Relaxed structures from a DFT study of interstitial O next to interstitial O in Si3N4 (P63/m)

They can include metastable forms, forms that only their symmetry keeps from distorting, and reference structures, such as a clean host or a free molecule. Many lattices were held, and may come from another functional. Learned potentials proposed many of the starting structures, and made any amorphous part.

A supercell with the defect (48 N, 2 O and 36 Si atoms, charge -2), relaxed in r2SCAN:
86
Lattice="3.8027 -6.5865 -5.8122 3.8027 6.5865 -5.8122 7.6055 0 5.8122" pbc="T T T"
N 9.998 -0.224 -9.46
N 6.256 -1.982 -9.443
N 6.605 2.161 -9.438
Si 5.385 -1.509 -8.021
Si 10.021 -1.173 -8.009
N 5.266 0.221 -7.981
N 8.982 1.97 -7.959
Si 7.396 2.678 -7.986
N 6.183 -1.97 -6.551
N 10.044 -0.216 -6.587
Si 7.786 -2.628 -6.518
Si 5.18 1.181 -6.548
Si 9.851 1.493 -6.518
N 6.595 2.184 -6.531
Si 5.26 -1.487 -5.151
N 5.208 -4.613 -5.055
Si 3.606 -3.937 -5.086
N 3.724 -2.221 -5.135
N 11.418 -2.222 -5.125
N 8.587 -1.986 -5.134
Si 13.012 -1.551 -5.068
Si 10.105 -1.113 -5.11
N 5.19 0.239 -5.11
N 12.906 0.165 -5.053
N 8.981 1.94 -5.077
Si 7.41 2.664 -5.082
N 4.837 4.427 -5.068
N 7.624 4.382 -5.1
Si 6.249 5.433 -5.106
N 6.064 -1.877 -3.718
N 10.305 -0.144 -3.711
Si 6.014 -5.08 -3.588
Si 7.755 -1.971 -3.63
Si 5.178 1.143 -3.633
Si 12.787 1.15 -3.624
Si 9.873 1.523 -3.638
N 3.809 2.19 -3.623
N 6.588 2.161 -3.632
N 11.438 2.221 -3.552
Si 4.021 3.901 -3.625
N 9.962 4.557 -3.602
N 7.62 -4.527 -3.402
N 7.978 -3.322 -2.684
O 8.269 -0.798 -2.66
N 11.424 -2.16 -2.29
Si 11.212 -3.874 -2.175
N 3.771 -2.194 -2.181
Si 5.356 -1.516 -2.187
Si 2.404 -1.13 -2.231
Si 9.952 -1.055 -2.17
N 5.177 0.218 -2.159
N 9.014 2.001 -2.191
Si 7.41 2.642 -2.181
N 4.805 4.412 -2.171
N 7.58 4.362 -2.175
Si 9.173 5.021 -2.157
O 9.386 -2.261 -1.155
Si 7.862 -2.83 -0.846
N 6.248 -2.018 -0.776
Si 9.052 -5.496 -0.692
N 10.489 -4.539 -0.723
N 2.416 -0.192 -0.741
N 10.112 -0.073 -0.726
Si 5.183 1.159 -0.702
Si 2.222 1.535 -0.714
Si 9.861 1.591 -0.722
N 3.818 2.227 -0.659
N 6.602 2.153 -0.721
N 11.445 2.259 -0.718
Si 11.632 3.953 -0.703
N 10.021 4.576 -0.707
N 7.645 -4.524 -0.528
Si 9.872 -1.249 0.55
Si 5.439 -1.554 0.705
N 5.227 0.183 0.739
N 9.009 2.009 0.728
Si 7.412 2.656 0.732
N 8.433 -2.127 0.832
N 9.981 -0.229 2.115
Si 7.77 -2.652 2.244
Si 5.242 1.102 2.223
Si 9.822 1.483 2.171
N 6.633 2.128 2.18
N 9.012 1.987 3.634
N 8.596 -2.115 3.672
N 5.293 0.146 3.667

A supercell with the defect (48 N, 2 O and 36 Si atoms, charge -2), relaxed in HSE06:
86
Lattice="3.8027 -6.5865 -5.8122 3.8027 6.5865 -5.8122 7.6055 0 5.8122" pbc="T T T"
N 10 -0.224 -9.461
N 6.257 -1.982 -9.445
N 6.603 2.159 -9.439
Si 5.384 -1.51 -8.023
Si 10.023 -1.172 -8.009
N 5.263 0.22 -7.981
N 8.981 1.97 -7.958
Si 7.394 2.678 -7.987
N 6.184 -1.969 -6.553
N 10.043 -0.214 -6.588
Si 7.787 -2.627 -6.518
Si 5.178 1.18 -6.548
Si 9.852 1.497 -6.518
N 6.594 2.184 -6.532
Si 5.259 -1.486 -5.153
N 5.209 -4.614 -5.053
Si 3.606 -3.938 -5.085
N 3.725 -2.223 -5.136
N 11.418 -2.222 -5.128
N 8.589 -1.985 -5.135
Si 13.011 -1.553 -5.069
Si 10.106 -1.109 -5.11
N 5.19 0.239 -5.11
N 12.901 0.163 -5.053
N 8.982 1.942 -5.076
Si 7.41 2.665 -5.083
N 4.839 4.426 -5.068
N 7.625 4.382 -5.102
Si 6.251 5.433 -5.107
N 6.066 -1.87 -3.719
N 10.308 -0.141 -3.71
Si 6.015 -5.08 -3.585
Si 7.756 -1.975 -3.631
Si 5.177 1.143 -3.632
Si 12.783 1.148 -3.624
Si 9.874 1.525 -3.636
N 3.808 2.19 -3.621
N 6.588 2.162 -3.633
Si 4.022 3.9 -3.625
N 9.964 4.558 -3.603
N 11.438 2.223 -3.549
N 7.619 -4.525 -3.384
N 7.966 -3.326 -2.684
O 8.281 -0.81 -2.661
N 11.424 -2.16 -2.294
Si 11.21 -3.873 -2.174
N 3.772 -2.194 -2.182
Si 5.356 -1.516 -2.187
Si 2.407 -1.13 -2.232
Si 9.954 -1.056 -2.17
N 5.177 0.218 -2.157
N 9.012 2 -2.189
Si 7.408 2.642 -2.181
N 4.806 4.412 -2.172
N 7.58 4.361 -2.176
Si 9.174 5.019 -2.158
O 9.389 -2.261 -1.154
Si 7.863 -2.828 -0.852
N 6.25 -2.016 -0.778
Si 9.051 -5.496 -0.692
N 10.49 -4.541 -0.722
N 2.417 -0.192 -0.742
N 10.111 -0.074 -0.727
Si 5.181 1.159 -0.7
Si 2.222 1.536 -0.713
Si 9.86 1.59 -0.721
N 3.818 2.228 -0.654
N 6.6 2.154 -0.721
N 11.444 2.259 -0.716
Si 11.635 3.951 -0.704
N 10.023 4.576 -0.709
N 7.646 -4.522 -0.528
Si 9.872 -1.251 0.547
Si 5.441 -1.554 0.704
N 5.224 0.184 0.741
N 9.007 2.007 0.73
Si 7.41 2.657 0.733
N 8.43 -2.125 0.827
N 9.983 -0.23 2.114
Si 7.773 -2.651 2.242
Si 5.238 1.102 2.226
Si 9.822 1.483 2.172
N 6.63 2.13 2.181
N 9.011 1.986 3.635
N 8.6 -2.118 3.671
N 5.29 0.144 3.668

A supercell with the defect (48 N, 2 O and 36 Si atoms, charge -2), relaxed in PBEsol:
86
Lattice="3.8027 -6.5865 -5.8122 3.8027 6.5865 -5.8122 7.6055 0 5.8122" pbc="T T T"
N 10.011 -0.2 -9.463
N 6.266 -1.997 -9.445
N 6.586 2.154 -9.44
Si 5.391 -1.526 -8.024
Si 10.029 -1.155 -8.013
N 5.268 0.204 -7.981
Si 7.375 2.678 -7.988
N 6.188 -1.989 -6.552
N 10.049 -0.199 -6.59
Si 7.8 -2.631 -6.517
Si 5.168 1.163 -6.548
Si 9.845 1.513 -6.518
N 6.578 2.182 -6.531
Si 5.265 -1.509 -5.151
N 5.2 -4.603 -5.057
Si 3.59 -3.94 -5.086
N 3.721 -2.225 -5.131
N 11.416 -2.225 -5.132
N 8.6 -1.982 -5.132
Si 13.016 -1.57 -5.068
Si 10.114 -1.1 -5.114
N 12.904 0.149 -5.056
N 5.197 0.219 -5.108
N 8.967 1.948 -5.077
Si 7.39 2.668 -5.083
N 4.852 4.436 -5.065
N 7.622 4.384 -5.102
Si 6.261 5.451 -5.109
N 6.077 -1.912 -3.716
N 10.324 -0.129 -3.712
Si 6.013 -5.053 -3.588
Si 7.776 -1.967 -3.62
Si 5.169 1.126 -3.633
Si 12.769 1.132 -3.626
Si 9.862 1.539 -3.638
N 3.809 2.186 -3.622
N 6.571 2.161 -3.632
Si 4.038 3.896 -3.626
N 9.961 4.541 -3.601
N 11.436 2.224 -3.54
N 7.625 -4.505 -3.378
N 8.01 -3.325 -2.664
O 8.274 -0.774 -2.648
N 11.42 -2.158 -2.307
Si 11.193 -3.871 -2.178
N 3.769 -2.195 -2.182
Si 5.363 -1.539 -2.186
Si 2.417 -1.115 -2.238
Si 9.969 -1.04 -2.178
N 5.175 0.198 -2.16
N 9.002 2.01 -2.191
Si 7.391 2.643 -2.181
N 4.816 4.418 -2.172
N 7.574 4.361 -2.175
Si 9.173 5.005 -2.154
N 5.169 -4.602 -2.146
O 9.411 -2.248 -1.139
Si 7.875 -2.822 -0.835
N 6.254 -2.033 -0.774
Si 9.04 -5.507 -0.694
N 10.48 -4.549 -0.726
N 2.424 -0.177 -0.748
N 10.14 -0.057 -0.731
Si 5.171 1.144 -0.703
Si 2.214 1.552 -0.718
Si 9.859 1.609 -0.725
N 6.586 2.147 -0.723
N 3.818 2.227 -0.656
N 11.45 2.263 -0.714
Si 11.651 3.956 -0.702
N 10.028 4.561 -0.709
N 7.643 -4.518 -0.508
Si 9.876 -1.242 0.537
Si 5.443 -1.568 0.706
N 5.217 0.17 0.739
N 9.001 2.018 0.725
Si 7.396 2.654 0.729
N 8.426 -2.113 0.827
N 9.988 -0.222 2.1
Si 7.779 -2.65 2.25
Si 5.23 1.091 2.222
Si 9.816 1.493 2.167
N 6.624 2.117 2.177
N 9.002 1.998 3.629
N 8.608 -2.103 3.671
N 5.283 0.134 3.665

A supercell with the defect (48 N, 2 O and 36 Si atoms, charge -2), relaxed in RPBE:
86
Lattice="3.8027 -6.5865 -5.8122 3.8027 6.5865 -5.8122 7.6055 0 5.8122" pbc="T T T"
N 10.002 -0.204 -9.462
N 6.266 -1.993 -9.445
N 6.592 2.152 -9.441
N 8.613 -2.165 -7.982
Si 5.391 -1.525 -8.023
Si 10.025 -1.157 -8.011
N 5.277 0.206 -7.981
N 8.972 1.979 -7.958
Si 7.379 2.675 -7.988
N 6.186 -1.987 -6.551
N 10.046 -0.202 -6.588
Si 7.798 -2.629 -6.515
Si 5.173 1.163 -6.547
Si 9.845 1.51 -6.517
N 6.584 2.177 -6.531
Si 5.263 -1.508 -5.151
N 5.201 -4.606 -5.057
Si 3.593 -3.942 -5.087
N 3.717 -2.225 -5.129
N 11.414 -2.226 -5.132
N 8.594 -1.975 -5.131
Si 13.014 -1.568 -5.068
Si 10.111 -1.102 -5.112
N 5.201 0.219 -5.107
N 12.909 0.15 -5.055
N 8.967 1.941 -5.075
Si 7.393 2.666 -5.082
N 4.847 4.439 -5.066
N 7.62 4.383 -5.101
Si 6.258 5.449 -5.108
N 6.07 -1.917 -3.716
N 10.324 -0.131 -3.709
Si 6.012 -5.058 -3.589
Si 7.769 -1.958 -3.618
Si 5.172 1.127 -3.632
Si 12.774 1.134 -3.625
Si 9.867 1.538 -3.637
N 3.811 2.187 -3.622
N 6.576 2.157 -3.631
Si 4.036 3.899 -3.625
N 9.958 4.542 -3.601
N 11.44 2.227 -3.543
N 7.625 -4.507 -3.403
N 8.015 -3.322 -2.673
O 8.253 -0.756 -2.644
N 11.422 -2.159 -2.308
Si 11.197 -3.873 -2.178
N 3.765 -2.196 -2.181
Si 5.358 -1.537 -2.187
Si 2.414 -1.114 -2.235
Si 9.964 -1.041 -2.176
N 5.174 0.199 -2.16
N 9.007 2.011 -2.19
Si 7.395 2.641 -2.181
N 7.572 4.361 -2.176
Si 9.171 5.007 -2.155
O 9.408 -2.258 -1.148
Si 7.868 -2.821 -0.839
N 6.249 -2.033 -0.776
Si 9.043 -5.506 -0.694
N 10.489 -4.559 -0.727
N 2.421 -0.178 -0.745
N 10.139 -0.059 -0.729
Si 5.175 1.144 -0.703
Si 2.217 1.551 -0.716
Si 9.862 1.607 -0.724
N 6.592 2.141 -0.723
N 3.821 2.228 -0.653
N 11.453 2.263 -0.714
Si 11.647 3.958 -0.703
N 10.027 4.565 -0.709
N 7.644 -4.518 -0.507
Si 9.874 -1.236 0.546
Si 5.441 -1.567 0.705
N 5.223 0.17 0.738
N 9.004 2.014 0.726
Si 7.4 2.65 0.729
N 8.416 -2.095 0.825
N 9.987 -0.221 2.105
Si 7.777 -2.645 2.246
Si 5.233 1.092 2.22
Si 9.818 1.493 2.169
N 6.631 2.11 2.177
N 9.005 1.995 3.63
N 8.601 -2.096 3.67
N 5.285 0.136 3.664
